Relaxed structures from a DFT study of an O vacancy near the interface of amorphous SiO2 on amorphous InGaZnO4

They can include metastable forms and reference structures, such as a clean host or a free molecule. Learned potentials proposed many of the starting structures, and made any amorphous part.

A periodic cell (Ga20In20O149Si35Zn20, charge +2), relaxed in r2SCAN:
244
Lattice="11 0 0 0 11 0 0 0 26.3236" pbc="T T T"
O 4.133 2.801 0.004
O 6.345 4.441 0.011
O 7.63 10.033 0.046
Si 9.279 9.959 0.129
O 6.697 1.857 0.312
O 1.412 7.565 0.548
O 9.833 0.448 0.566
O 2.334 0.064 0.68
Ga 6.238 0.126 0.708
Zn 8.685 2.05 0.683
Zn 0.295 5.864 0.69
In 5.314 6.013 0.955
O 9.319 5.9 1.061
O 6.615 7.583 1.115
O 9.814 8.907 1.252
In 0.711 0.737 1.569
In 8.466 7.41 2.117
Ga 0.601 8.444 2.115
O 8.799 3.161 2.237
O 0.803 4.716 2.222
O 6.205 10.889 2.475
O 4.278 5.338 2.578
Ga 10.426 3.639 2.884
Zn 2.547 4.256 2.951
O 0.537 10.198 3.036
O 0.224 1.975 3.104
O 5.892 2.837 3.124
O 2.182 8.229 3.085
O 10.513 7.305 3.194
Zn 5.04 9.458 3.219
O 3.572 10.696 3.226
Zn 7.699 2.411 3.604
O 3.074 2.6 3.641
Zn 3.455 6.957 3.717
Ga 5.542 4.519 3.758
O 7.968 8.542 3.82
In 4.813 1.224 3.89
O 7.03 5.63 3.899
Ga 2.179 9.888 4.039
Zn 7.391 10.354 4.058
Zn 0.478 5.916 4.225
O 4.993 7.917 4.312
O 8.537 0.832 4.408
O 10.202 4.402 4.592
O 2.356 5.583 4.556
In 10.649 0.658 4.713
In 9.767 8.275 4.925
Zn 6.729 7.326 5.027
O 5.757 10.613 5.059
O 1.737 0.556 5.332
Ga 2.571 2.195 5.34
O 4.794 4.624 5.441
In 8.276 4.901 5.51
O 7.232 3.084 5.571
O 2.624 9.056 5.675
O 10.703 9.834 5.787
O 4.319 1.9 5.966
O 8.566 6.914 5.962
O 0.191 6.976 6.02
Zn 4.796 9.168 6.053
Ga 3.137 4.992 6.218
O 10.197 1.839 6.406
O 1.852 3.553 6.404
In 8.063 1.355 6.542
Zn 10.863 3.653 6.478
Ga 1.765 7.712 6.599
Ga 5.572 3.452 6.73
O 6.169 7.905 6.964
O 2.926 6.465 7.25
O 8.175 10.382 7.158
O 9.448 4.756 7.333
In 1.952 10.539 7.251
Ga 9.966 6.611 7.507
O 6.642 4.869 7.581
Ga 4.506 0.919 7.697
O 6.162 1.758 7.657
Zn 10.027 9.855 7.666
O 4.16 10.115 7.653
O 4.013 3.978 7.896
Ga 7.489 8.83 7.875
O 2.721 1.319 8.105
O 1.5 8.662 8.193
O 9.212 8.14 8.268
Ga 2.389 3.084 8.434
Zn 5.695 6.555 8.388
O 0.3 0.006 8.503
Zn 10.394 1.686 8.545
O 8.518 2.23 8.512
Ga 7.929 4.023 8.666
O 0.369 6.159 8.72
O 0.545 3.284 8.793
In 2.27 6.964 9.376
O 4.322 7.605 9.426
Ga 6.703 1.481 9.5
O 6.839 9.197 9.563
O 4.944 0.719 9.713
Ga 10.749 4.721 9.671
In 4.723 9.587 9.795
O 6.584 3.324 9.926
Zn 4.796 4.104 9.868
O 8.919 4.959 9.926
Zn 0.877 9.679 10.045
O 3.1 3.038 10.223
O 6.265 6.125 10.392
O 3.439 5.557 10.549
O 2.794 10.131 10.74
O 7.623 0.712 10.865
O 10.264 10.393 10.864
In 3.084 1.14 10.997
O 1.349 8.007 11.046
In 8.327 9.658 10.961
Ga 7.899 5.87 11.236
O 0.505 5.019 11.32
Ga 4.745 6.723 11.296
O 9.737 2.548 11.401
Zn 2.314 4.263 11.514
O 8.928 7.336 11.663
Ga 10.539 0.937 11.88
In 7.721 2.635 11.879
O 1.234 1.659 11.966
O 4.759 8.523 11.955
O 5.66 2.516 12.307
In 0.12 6.945 12.36
Zn 10.534 3.883 12.605
O 7.579 4.649 12.574
In 2.674 8.958 12.705
O 7.579 9.499 12.886
O 4.543 5.732 13.021
O 3.554 1.117 13.054
O 2.173 6.897 13.337
O 9.886 0.083 13.439
O 2.429 4.191 13.439
Si 5.07 1.536 13.499
Ga 5.742 9.201 13.479
O 5.899 0.142 13.606
Zn 8.501 7.901 13.573
O 10.243 5.537 13.665
O 10.397 8.426 13.704
O 1.347 10.209 13.698
Zn 7.868 0.184 13.925
In 5.912 4.223 13.877
Si 3.092 5.652 13.851
In 1.87 2.066 14.009
O 8.18 2.111 14.021
O 10.815 2.72 14.114
Si 10.831 9.924 14.143
O 6.562 7.703 14.31
O 4.057 9.229 14.426
O 5.066 2.526 14.747
Si 9.434 2.593 14.967
Si 9.718 5.487 15.198
O 3.404 5.701 15.43
O 8.602 6.686 15.355
O 9.027 4.065 15.506
O 6.333 5.278 15.515
Si 6.942 6.726 15.561
O 10.43 10.089 15.722
O 1.975 2.016 15.995
Si 4.035 9.69 16.001
O 9.726 1.621 16.22
O 10.933 5.698 16.216
O 5.397 10.54 16.215
O 7.915 10.829 16.276
O 2.745 10.545 16.41
Si 9.518 0.072 16.617
O 4.375 3.746 16.927
Si 3.561 5.115 16.938
O 6.595 7.422 16.967
O 4.152 8.432 16.985
Si 6.534 0.197 17.126
Si 2.432 0.985 17.119
O 6.289 1.785 17.282
O 2.065 4.856 17.521
Si 0.587 5.497 17.667
Si 4.942 2.546 17.815
Si 5.2 7.507 17.791
O 3.769 1.439 17.938
O 4.396 6.115 17.913
O 1.283 0.789 18.247
O 9.825 10.838 18.172
O 0.71 7.009 18.259
O 10.642 4.577 18.637
O 6.63 10.542 18.602
Si 10.927 0.62 19.083
O 5.71 8.132 19.205
O 5.343 3.179 19.254
O 10.246 2.046 19.452
O 2.767 8.3 19.489
Si 1.472 7.336 19.631
Si 5.985 9.639 19.767
Si 10.538 3.56 19.894
O 2.02 5.909 20.15
O 4.51 10.152 20.234
O 0.2 10.766 20.423
Si 4.974 3.892 20.628
O 0.928 3.553 20.7
O 5.243 5.495 20.661
O 0.47 8.107 20.651
Si 3.501 9.007 20.759
O 3.411 3.734 20.986
O 9.433 4.029 21.022
Si 2.064 4.602 21.075
O 6.89 9.668 21.105
Si 0.74 9.56 21.342
O 4.316 7.875 21.611
O 2.332 9.684 21.651
O 5.844 3.191 21.785
Si 5.173 6.538 21.891
O 6.732 6.795 22.264
Si 9.229 3.771 22.599
O 1.873 5.231 22.557
Si 6.901 10.224 22.637
O 6.287 0.729 22.705
O 10.989 9.596 22.761
Si 6.543 2.3 22.9
O 8.13 2.631 22.899
O 8.474 10.37 23.036
O 9.081 7.787 23.066
O 4.451 5.828 23.185
O 8.626 5.16 23.34
Si 7.935 6.687 23.299
O 10.605 3.358 23.383
Si 9.587 9.29 23.45
Si 2.975 5.391 23.703
O 6.159 9.237 23.668
O 5.914 2.773 24.33
O 3.126 3.886 24.315
O 3.112 1.031 24.741
O 2.431 6.518 24.73
O 7.412 6.766 24.857
Si 10.917 3.572 24.973
O 9.838 9.421 25.049
Si 2.873 2.58 25.219
O 2.701 9.248 25.155
O 0.005 5.137 25.289
In 6.149 8.499 25.537
O 1.234 2.711 25.598
O 9.464 3.186 25.684
In 8.484 5.105 25.726
Si 3.227 10.698 25.728
Si 2.651 7.733 25.773
Si 5.726 2.973 25.905
O 4.823 10.402 26.111
O 4.21 7.477 26.29

A periodic cell (Ga20In20O149Si35Zn20), relaxed in r2SCAN:
244
Lattice="11 0 0 0 11 0 0 0 26.3236" pbc="T T T"
O 6.772 4.506 0.017
Si 9.356 10.093 0.126
O 4.71 10.232 0.096
O 7.677 10.061 0.151
O 6.667 1.872 0.39
Zn 0.487 5.75 0.52
O 1.616 7.399 0.549
O 9.9 0.558 0.579
Zn 8.741 2.109 0.623
O 4.517 3.68 0.637
Ga 6.236 0.132 0.726
O 1.98 10.233 0.727
In 5.438 5.815 0.998
O 9.596 5.969 1.04
O 6.733 7.464 1.142
O 10.022 9.006 1.129
In 1.03 1.024 1.441
Ga 1.036 8.722 1.897
In 8.719 7.548 1.951
O 9.066 3.258 2.127
Zn 3.031 3.924 2.112
O 1.141 4.684 2.098
O 6.142 10.813 2.49
O 4.357 5.5 2.716
Ga 10.701 3.679 2.83
O 2.755 8.559 2.833
Zn 4.662 9.482 2.783
O 0.698 10.33 3.035
O 6.087 2.932 3.128
O 10.996 7.499 3.065
O 0.477 2.061 3.192
O 3.634 0.036 3.343
Zn 7.915 2.563 3.504
O 3.377 2.847 3.619
O 8.216 8.589 3.675
Ga 5.574 4.553 3.827
Zn 3.692 7.107 3.766
O 7.064 5.674 3.913
Zn 0.828 5.953 3.924
Zn 7.481 10.347 3.854
In 5.084 1.321 3.997
Ga 2.263 10.097 4.059
O 8.623 0.893 4.2
O 5.194 8.28 4.287
O 10.405 4.58 4.461
In 10.7 0.706 4.622
In 10.025 8.253 4.784
O 2.463 6.173 4.899
Zn 6.885 7.445 4.886
Ga 2.637 2.299 5.173
O 6.257 10.984 5.272
O 1.777 0.679 5.361
In 8.427 4.988 5.406
O 4.859 4.702 5.509
O 7.334 3.188 5.566
O 2.584 9.136 5.612
O 10.561 9.943 5.746
O 8.665 7.008 5.85
Zn 5.121 9.406 5.948
O 4.329 1.958 5.965
O 0.255 7.061 6.079
In 7.965 1.267 6.343
O 10.154 1.939 6.279
O 1.924 3.629 6.31
Zn 10.934 3.72 6.337
Ga 3.208 5.054 6.275
Ga 1.952 7.631 6.473
Ga 5.667 3.54 6.757
O 6.275 7.981 6.926
In 2.045 10.556 7.209
O 9.52 4.819 7.276
O 3.076 6.487 7.399
Ga 10.063 6.678 7.484
O 4.289 10.18 7.534
O 8.189 10.565 7.527
O 6.205 1.868 7.627
Zn 10.073 9.902 7.636
Ga 4.573 0.999 7.677
O 6.668 4.942 7.656
O 4.062 3.983 7.927
Ga 7.57 8.861 7.885
O 2.807 1.308 8.215
O 1.631 8.681 8.155
Zn 10.431 1.719 8.314
Zn 5.699 6.631 8.332
O 9.28 8.177 8.271
O 0.379 0.056 8.428
O 8.563 2.251 8.449
Ga 2.46 3.088 8.447
Ga 8.011 4.043 8.607
O 0.62 3.295 8.755
O 0.407 6.198 8.764
Ga 6.911 1.46 9.401
In 2.326 7.007 9.37
O 4.404 7.643 9.472
Ga 10.814 4.718 9.648
O 6.881 9.061 9.598
O 5.106 0.713 9.671
In 4.804 9.622 9.72
O 6.689 3.297 9.926
Zn 4.911 4.147 9.858
O 8.979 4.944 9.915
Zn 0.984 9.675 9.944
O 3.201 3.07 10.251
O 6.266 6.054 10.431
O 3.469 5.606 10.575
O 2.89 10.135 10.713
O 10.35 10.337 10.786
O 7.735 0.689 10.868
In 3.186 1.145 10.934
In 8.418 9.588 10.881
O 1.417 8.03 11.078
Ga 7.934 5.852 11.208
O 0.555 4.992 11.321
Ga 4.78 6.742 11.316
O 9.797 2.552 11.394
Zn 2.388 4.288 11.516
O 8.973 7.309 11.64
Ga 10.591 0.913 11.748
In 7.766 2.686 11.8
O 1.296 1.601 11.911
O 4.77 8.501 12.043
O 5.738 2.51 12.34
In 0.171 6.914 12.332
Zn 10.601 3.847 12.612
O 7.631 4.664 12.589
In 2.709 8.95 12.715
O 7.581 9.457 12.791
O 3.626 1.112 13.025
O 4.574 5.716 13.074
O 9.939 0.067 13.327
O 2.45 4.172 13.447
O 2.199 6.876 13.392
Si 5.127 1.536 13.522
Zn 8.524 7.891 13.543
Ga 5.768 9.198 13.524
O 5.943 0.127 13.642
Zn 7.921 0.222 13.57
O 10.255 5.512 13.642
O 10.418 8.405 13.645
O 1.376 10.187 13.745
In 1.904 2.009 13.94
In 5.969 4.223 13.888
Si 3.118 5.622 13.89
O 8.223 2.094 13.972
O 10.864 2.673 14.135
Si 10.829 9.907 14.091
O 6.663 7.77 14.409
O 4.088 9.213 14.514
O 5.121 2.529 14.772
Si 9.461 2.532 14.951
Si 9.761 5.442 15.18
O 8.663 6.643 15.411
O 9.079 4.015 15.503
O 6.357 5.306 15.53
O 3.417 5.633 15.483
Si 7.009 6.734 15.625
O 10.309 10.029 15.637
O 2.162 2.022 15.912
O 0.03 5.648 16.145
Si 4.053 9.69 16.081
O 9.683 1.53 16.198
O 5.367 10.608 16.287
O 2.731 10.509 16.498
O 7.876 10.729 16.567
Si 9.479 10.986 16.638
Si 3.593 5.099 17.007
Si 2.477 1.013 17.096
O 4.417 3.733 17.065
O 6.649 7.399 17.053
O 4.219 8.464 17.115
Si 6.482 0.171 17.291
O 6.314 1.775 17.449
O 2.097 4.907 17.628
Si 0.571 5.436 17.638
Si 5.254 7.487 17.879
O 3.778 1.409 17.998
Si 4.952 2.519 17.954
O 4.443 6.101 17.965
O 1.252 1.002 18.149
O 9.983 10.699 18.139
O 0.525 6.898 18.338
O 10.597 4.44 18.475
O 6.36 10.522 18.777
Si 10.947 0.671 19.003
O 10.041 1.98 19.299
O 5.718 8.036 19.346
O 5.29 3.08 19.447
O 2.556 7.96 19.686
Si 10.307 3.494 19.754
Si 1.078 7.296 19.785
Si 5.8 9.558 19.938
O 3.067 4.085 20.448
O 4.268 9.852 20.398
O 0.387 10.988 20.391
O 0.096 8.369 20.491
O 9.042 4.029 20.643
O 0.607 3.44 20.71
Si 4.635 3.826 20.699
O 1.179 5.98 20.716
Si 3.279 8.699 20.94
O 5.284 5.292 20.973
Si 1.694 4.521 21.154
Si 0.584 9.688 21.306
O 6.657 9.742 21.295
O 3.987 7.544 21.847
O 2.12 9.458 21.775
O 4.808 2.933 22.042
Si 8.714 3.949 22.224
Si 4.967 6.305 22.193
O 7.382 3.093 22.534
O 6.39 6.923 22.609
O 10.745 9.87 22.65
O 1.865 4.554 22.759
Si 6.695 10.361 22.809
O 6 0.819 22.903
O 8.537 5.429 22.901
O 8.83 8.077 22.907
Si 5.984 2.419 23.019
O 10.014 3.346 22.972
O 8.271 10.643 23.109
Si 7.848 6.852 23.263
O 4.305 5.406 23.41
Si 9.391 9.528 23.405
O 6.066 9.373 23.905
Si 2.855 4.888 23.977
O 5.637 2.866 24.548
Si 10.445 3.345 24.529
O 0.59 2.208 24.716
O 2.327 6.187 24.809
O 2.806 3.534 24.915
O 7.655 6.849 24.887
O 2.878 8.944 25.036
O 9.754 9.571 24.974
O 2.905 0.781 25.128
O 10.818 4.808 25.166
O 9.026 3.074 25.318
Si 2.048 2.167 25.462
Si 2.791 7.454 25.717
In 6.236 8.409 25.657
In 8.664 5.173 25.75
Si 3.12 10.327 25.89
Si 5.818 3.174 26.129
O 4.361 7.188 26.149

A periodic cell (Ga20In20O149Si35Zn20), relaxed in r2SCAN:
244
Lattice="11 0 0 0 11 0 0 0 26.3236" pbc="T T T"
O 6.464 4.377 0.047
Si 9.281 10.024 0.053
O 9.783 0.497 0.228
O 4.366 2.593 0.242
O 7.585 9.939 0.174
O 4.661 10.234 0.237
O 6.851 1.774 0.335
O 1.537 7.5 0.54
Zn 8.891 2.045 0.652
Zn 0.308 5.923 0.669
Ga 6.242 0.118 0.768
In 5.388 5.915 0.92
O 1.966 10.412 0.928
O 9.362 5.945 1.099
O 6.67 7.498 1.125
O 9.969 9.057 1.183
In 2.07 1.573 1.931
Ga 0.911 8.884 1.861
In 8.64 7.595 1.984
O 8.995 3.168 2.211
O 0.881 4.787 2.224
O 6.013 10.867 2.549
O 4.375 5.479 2.637
Zn 4.482 9.551 2.621
Ga 10.597 3.619 2.922
Zn 2.654 4.507 2.924
O 2.691 8.592 2.851
O 10.831 7.477 3.03
O 5.975 2.923 3.141
O 3.399 0.168 3.28
O 0.502 2.072 3.344
O 0.499 10.078 3.377
Zn 7.808 2.522 3.537
O 3.164 2.811 3.631
O 8.137 8.649 3.713
Ga 5.592 4.588 3.802
Zn 3.623 7.174 3.823
Zn 7.34 10.362 3.91
In 4.998 1.31 4.034
O 7.022 5.741 3.955
Zn 0.545 6.028 4.084
Ga 2.185 10.041 4.124
O 5.114 8.339 4.241
O 8.537 0.87 4.292
O 10.271 4.529 4.564
O 2.446 5.816 4.555
In 10.636 0.686 4.663
In 10.028 8.438 4.715
Zn 6.841 7.524 4.891
Ga 2.534 2.276 5.264
O 6.119 10.986 5.323
O 1.728 0.64 5.443
O 4.795 4.688 5.465
In 8.341 5.033 5.46
O 7.266 3.212 5.567
O 2.631 9.12 5.662
O 8.71 7.066 5.835
O 10.486 9.984 5.931
O 4.25 1.969 5.979
O 0.277 7.092 5.977
Zn 4.988 9.392 5.959
Ga 3.13 5.068 6.201
O 10.117 1.919 6.346
In 7.935 1.31 6.39
O 1.857 3.638 6.369
Zn 10.844 3.713 6.377
Ga 1.83 7.782 6.617
Ga 5.608 3.575 6.755
O 6.24 8.009 6.907
O 9.466 4.867 7.314
O 2.969 6.52 7.276
In 1.971 10.626 7.293
Ga 9.986 6.75 7.391
O 6.143 1.913 7.627
O 6.638 4.982 7.629
O 4.209 10.196 7.578
Ga 4.533 1.008 7.697
O 8.064 10.643 7.657
Zn 9.967 9.994 7.785
O 4.021 4.051 7.922
Ga 7.505 8.895 7.908
O 2.769 1.365 8.245
O 1.573 8.742 8.22
Zn 5.687 6.645 8.337
O 9.219 8.212 8.28
Zn 10.386 1.777 8.395
Ga 2.415 3.153 8.441
O 8.512 2.297 8.459
O 0.331 0.11 8.552
Ga 7.952 4.082 8.63
O 0.366 6.275 8.69
O 0.574 3.359 8.777
Ga 6.87 1.471 9.384
In 2.284 7.005 9.375
O 4.346 7.638 9.419
Ga 10.753 4.816 9.599
O 6.818 9.022 9.633
O 5.062 0.722 9.671
In 4.754 9.622 9.738
O 6.641 3.315 9.926
Zn 4.866 4.147 9.868
O 8.928 4.98 9.929
Zn 0.916 9.705 10.029
O 3.156 3.101 10.25
O 6.221 6.057 10.431
O 3.404 5.625 10.576
O 2.844 10.149 10.717
O 7.676 0.694 10.844
In 3.116 1.168 10.914
In 8.333 9.62 10.926
O 10.278 10.331 10.866
O 1.373 8.037 11.074
Ga 7.885 5.859 11.233
O 0.488 5.04 11.289
Ga 4.737 6.738 11.311
O 9.739 2.544 11.405
Zn 2.304 4.298 11.504
O 8.922 7.316 11.673
Ga 10.537 0.921 11.807
In 7.715 2.652 11.816
O 1.242 1.622 11.918
O 4.747 8.511 11.994
O 5.68 2.51 12.318
In 0.127 6.937 12.348
Zn 10.541 3.875 12.583
O 7.596 4.645 12.59
In 2.681 8.961 12.698
O 7.568 9.486 12.862
O 3.563 1.108 13.003
O 4.534 5.711 13.048
O 9.899 0.085 13.4
O 2.402 4.178 13.432
O 2.168 6.886 13.366
Si 5.065 1.527 13.491
Ga 5.738 9.192 13.499
O 5.89 0.13 13.622
Zn 8.501 7.896 13.567
O 10.266 5.521 13.673
O 10.396 8.421 13.679
O 1.354 10.206 13.711
Zn 7.875 0.207 13.774
In 5.918 4.205 13.869
Si 3.078 5.628 13.864
In 1.865 2.019 13.961
O 8.178 2.107 14.005
O 10.823 2.702 14.108
Si 10.825 9.921 14.114
O 6.591 7.71 14.341
O 4.049 9.204 14.46
O 5.041 2.517 14.74
Si 9.438 2.56 14.953
Si 9.741 5.461 15.203
O 8.621 6.656 15.379
O 9.055 4.035 15.515
O 6.339 5.266 15.511
O 3.378 5.647 15.451
Si 6.96 6.709 15.578
O 10.397 10.057 15.686
O 2.022 1.98 15.954
Si 4.023 9.653 16.036
O 9.7 1.568 16.201
O 10.964 5.676 16.222
O 5.384 10.5 16.244
O 7.898 10.749 16.375
O 2.735 10.508 16.462
Si 9.499 0.02 16.617
O 4.39 3.709 16.953
Si 3.564 5.07 16.958
O 6.592 7.395 16.988
O 4.138 8.396 17.029
Si 2.44 0.979 17.119
Si 6.514 0.137 17.18
O 6.296 1.734 17.295
O 2.081 4.832 17.584
Si 0.579 5.421 17.684
Si 4.965 2.511 17.841
Si 5.196 7.463 17.816
O 4.41 6.064 17.924
O 3.774 1.419 17.956
O 1.268 0.845 18.233
O 9.878 10.75 18.151
O 0.64 6.881 18.383
O 10.633 4.445 18.574
O 6.511 10.501 18.671
Si 10.917 0.604 19.064
O 5.681 8.055 19.247
O 5.425 3.139 19.267
O 10.126 1.978 19.393
O 2.672 8.081 19.623
Si 1.301 7.235 19.799
Si 5.881 9.566 19.827
Si 10.446 3.48 19.86
O 4.377 10.002 20.272
O 0.226 10.812 20.428
O 3.261 3.694 20.598
Si 4.859 3.832 20.596
O 1.655 5.868 20.575
O 0.285 8.165 20.649
O 0.788 3.395 20.736
O 5.153 5.423 20.733
O 9.304 4.035 20.885
Si 3.394 8.859 20.857
Si 1.944 4.401 21.175
O 6.756 9.615 21.174
Si 0.645 9.579 21.372
O 4.179 7.749 21.75
O 2.232 9.59 21.709
O 5.48 3.089 21.874
Si 5.06 6.419 22.004
O 6.588 6.814 22.318
Si 9.072 3.79 22.471
O 6.149 0.706 22.709
O 7.953 2.651 22.67
Si 6.784 10.216 22.695
O 2.037 4.583 22.774
O 10.865 9.653 22.766
Si 6.397 2.279 22.901
O 8.968 7.798 22.901
O 8.364 10.386 23.03
O 10.442 3.415 23.244
O 8.508 5.172 23.184
O 4.43 5.615 23.283
Si 7.868 6.68 23.253
Si 9.456 9.269 23.411
O 6.062 9.28 23.782
Si 3.001 5.151 23.928
O 5.955 2.74 24.385
O 2.353 6.493 24.586
Si 10.797 3.586 24.841
O 7.451 6.763 24.839
O 3.191 3.974 25.024
O 9.622 9.23 25.006
O 2.776 9.143 25.128
O 2.957 0.927 25.26
O 1.069 2.715 25.331
O 10.855 5.16 25.257
O 9.313 3.22 25.519
In 6.183 8.443 25.607
Si 2.698 7.615 25.693
Si 2.726 2.519 25.796
In 8.53 5.146 25.757
Si 5.84 2.888 25.98
Si 3.049 10.486 26.027
O 4.266 7.293 26.157

A periodic cell (Ga20In20O149Si35Zn20, charge +1, net moment 1 μB), relaxed in r2SCAN:
244
Lattice="11 0 0 0 11 0 0 0 26.3236" pbc="T T T"
O 6.344 4.459 0.029
O 4.233 7.614 0.032
O 4.155 2.802 0.062
O 7.651 9.999 0.123
Si 9.333 10.066 0.098
O 9.811 0.543 0.369
O 6.735 1.889 0.42
O 1.462 7.677 0.53
O 2.466 0.1 0.713
Ga 6.3 0.143 0.728
Zn 8.866 2.089 0.694
Zn 0.347 5.958 0.669
O 9.394 6.011 1.025
In 5.288 6.056 0.978
O 6.656 7.574 1.086
O 9.923 9.055 1.256
In 8.557 7.581 1.979
Ga 0.739 8.665 2.038
O 8.802 3.28 2.206
O 0.8 4.791 2.243
In 1.853 1.099 2.317
O 5.943 10.732 2.461
O 4.258 5.412 2.645
Zn 4.497 9.382 2.747
Ga 10.443 3.67 2.875
O 2.561 8.477 2.897
Zn 2.555 4.41 2.966
O 5.831 2.835 3.115
O 0.689 10.307 3.083
O 0.22 2.026 3.18
O 10.755 7.478 3.173
O 3.433 10.955 3.43
Zn 7.698 2.476 3.519
O 2.91 2.599 3.521
Ga 5.507 4.517 3.778
O 8.006 8.528 3.756
Zn 3.519 7.041 3.851
Zn 7.287 10.283 3.872
O 6.941 5.651 3.961
In 4.986 1.194 4.056
O 8.448 0.808 4.228
Zn 0.466 5.951 4.182
Ga 2.13 9.881 4.209
O 5 8.21 4.304
In 10.528 0.643 4.638
O 10.172 4.471 4.576
O 2.351 5.698 4.601
In 9.775 8.247 4.887
Zn 6.706 7.389 4.951
Ga 2.491 2.191 5.302
O 6.075 10.867 5.309
O 1.63 0.573 5.402
O 4.691 4.574 5.44
O 7.156 3.095 5.536
In 8.23 4.913 5.496
O 2.529 8.997 5.734
O 10.571 9.861 5.785
O 4.203 1.891 5.945
O 8.537 6.932 5.947
O 0.149 6.96 6.046
Zn 4.948 9.307 6.022
O 10.015 1.827 6.329
Ga 3.064 4.98 6.26
In 7.841 1.226 6.385
O 1.771 3.548 6.358
Zn 10.767 3.614 6.394
Ga 5.529 3.493 6.748
Ga 1.7 7.668 6.686
O 6.161 7.931 6.958
O 9.386 4.744 7.33
O 2.88 6.438 7.318
In 1.911 10.536 7.295
O 8.11 10.469 7.443
Ga 9.911 6.597 7.504
O 6.06 1.827 7.636
O 6.575 4.894 7.599
O 4.137 10.133 7.598
Ga 4.45 0.941 7.731
Zn 9.975 9.865 7.675
O 3.928 3.964 7.902
Ga 7.471 8.809 7.92
O 2.68 1.304 8.178
O 9.192 8.128 8.288
O 1.472 8.662 8.257
Zn 10.274 1.669 8.413
Zn 5.654 6.578 8.388
O 0.25 0.022 8.507
O 8.411 2.213 8.463
Ga 2.317 3.07 8.457
Ga 7.889 4.018 8.642
O 0.326 6.149 8.732
O 0.477 3.25 8.779
Ga 6.744 1.475 9.433
In 2.235 6.935 9.424
O 4.286 7.596 9.443
O 6.796 9.082 9.625
O 4.96 0.695 9.698
Ga 10.71 4.696 9.663
In 4.705 9.575 9.788
O 6.552 3.31 9.929
Zn 4.766 4.087 9.873
O 8.882 4.93 9.926
Zn 0.847 9.661 10.049
O 3.064 3.032 10.241
O 6.239 6.105 10.412
O 3.418 5.543 10.583
O 2.779 10.118 10.739
O 7.601 0.698 10.851
In 8.3 9.656 10.95
O 10.248 10.36 10.892
In 3.063 1.126 10.99
O 1.331 7.997 11.084
Ga 7.877 5.848 11.24
O 0.472 4.999 11.319
Ga 4.731 6.71 11.315
O 9.705 2.531 11.419
Zn 2.28 4.248 11.534
O 8.923 7.296 11.687
Ga 10.518 0.923 11.872
In 7.683 2.621 11.856
O 1.214 1.639 11.975
O 4.735 8.508 11.974
O 5.635 2.515 12.326
In 0.097 6.925 12.375
Zn 10.494 3.87 12.61
O 7.574 4.627 12.586
In 2.659 8.94 12.714
O 7.568 9.492 12.886
O 4.534 5.716 13.044
O 3.536 1.104 13.055
O 2.16 6.878 13.363
O 9.88 0.078 13.453
Si 5.048 1.525 13.509
O 2.415 4.174 13.457
Ga 5.733 9.191 13.478
O 5.886 0.135 13.606
Zn 8.489 7.892 13.572
O 10.255 5.516 13.697
O 10.383 8.417 13.722
O 1.341 10.195 13.715
Zn 7.86 0.18 13.914
In 5.904 4.202 13.886
Si 3.082 5.633 13.869
In 1.849 2.047 14.012
O 8.162 2.104 14.03
O 10.801 2.715 14.125
Si 10.821 9.915 14.153
O 6.558 7.694 14.316
O 4.053 9.22 14.436
O 5.042 2.509 14.763
Si 9.418 2.583 14.973
Si 9.715 5.472 15.222
O 3.398 5.675 15.449
O 8.599 6.672 15.366
O 9.015 4.053 15.523
O 6.328 5.265 15.52
Si 6.94 6.712 15.563
O 10.434 10.085 15.736
O 1.98 2.009 16.001
Si 4.039 9.687 16.006
O 9.722 1.618 16.23
O 5.398 10.544 16.214
O 10.917 5.681 16.257
O 7.918 10.824 16.277
O 2.749 10.54 16.418
Si 9.52 0.069 16.627
O 4.393 3.744 16.973
Si 3.562 5.103 16.96
O 6.595 7.407 16.97
O 4.161 8.435 16.995
Si 6.539 0.195 17.124
Si 2.438 0.981 17.127
O 6.294 1.782 17.295
O 2.067 4.836 17.541
Si 0.589 5.475 17.7
Si 5.204 7.503 17.798
Si 4.952 2.534 17.852
O 4.389 6.118 17.924
O 3.772 1.431 17.953
O 9.826 10.839 18.183
O 1.288 0.776 18.252
O 0.721 6.984 18.295
O 6.642 10.533 18.591
O 10.657 4.553 18.676
Si 10.94 0.601 19.099
O 5.727 8.127 19.205
O 5.361 3.136 19.302
O 10.28 2.028 19.492
O 2.781 8.288 19.494
Si 1.496 7.314 19.661
Si 6 9.637 19.763
Si 10.564 3.542 19.943
O 2.056 5.891 20.177
O 4.522 10.152 20.216
O 0.219 10.729 20.424
O 0.955 3.553 20.744
Si 5.004 3.879 20.67
O 5.265 5.483 20.653
O 0.501 8.081 20.688
Si 3.524 9.003 20.756
O 3.439 3.718 21.024
O 9.451 4.003 21.055
Si 2.099 4.596 21.122
O 6.914 9.679 21.086
Si 0.766 9.543 21.367
O 4.356 7.879 21.591
O 2.361 9.679 21.654
O 5.877 3.216 21.847
Si 5.221 6.545 21.875
O 6.782 6.796 22.223
Si 9.26 3.781 22.646
O 1.929 5.237 22.597
Si 6.946 10.235 22.621
O 6.329 0.739 22.689
O 0.027 9.591 22.788
Si 6.579 2.301 22.95
O 8.164 2.638 22.958
O 9.11 7.789 23.008
O 8.524 10.38 22.99
O 4.511 5.855 23.175
O 8.653 5.174 23.339
Si 7.972 6.69 23.28
O 10.646 3.404 23.415
Si 9.605 9.279 23.446
O 6.215 9.24 23.644
Si 3.039 5.452 23.732
O 5.949 2.716 24.396
O 3.247 3.976 24.384
O 3.162 1.106 24.727
O 2.537 6.646 24.698
O 7.431 6.789 24.828
Si 0.002 3.68 24.995
O 9.779 9.346 25.046
O 2.742 9.355 25.132
Si 2.915 2.646 25.235
O 0.242 5.226 25.262
In 6.206 8.533 25.532
O 1.303 2.786 25.579
O 9.543 3.368 25.733
Si 3.307 10.784 25.712
In 8.402 5.143 25.808
Si 2.702 7.847 25.762
Si 5.756 2.963 25.97
O 4.907 10.468 26.048
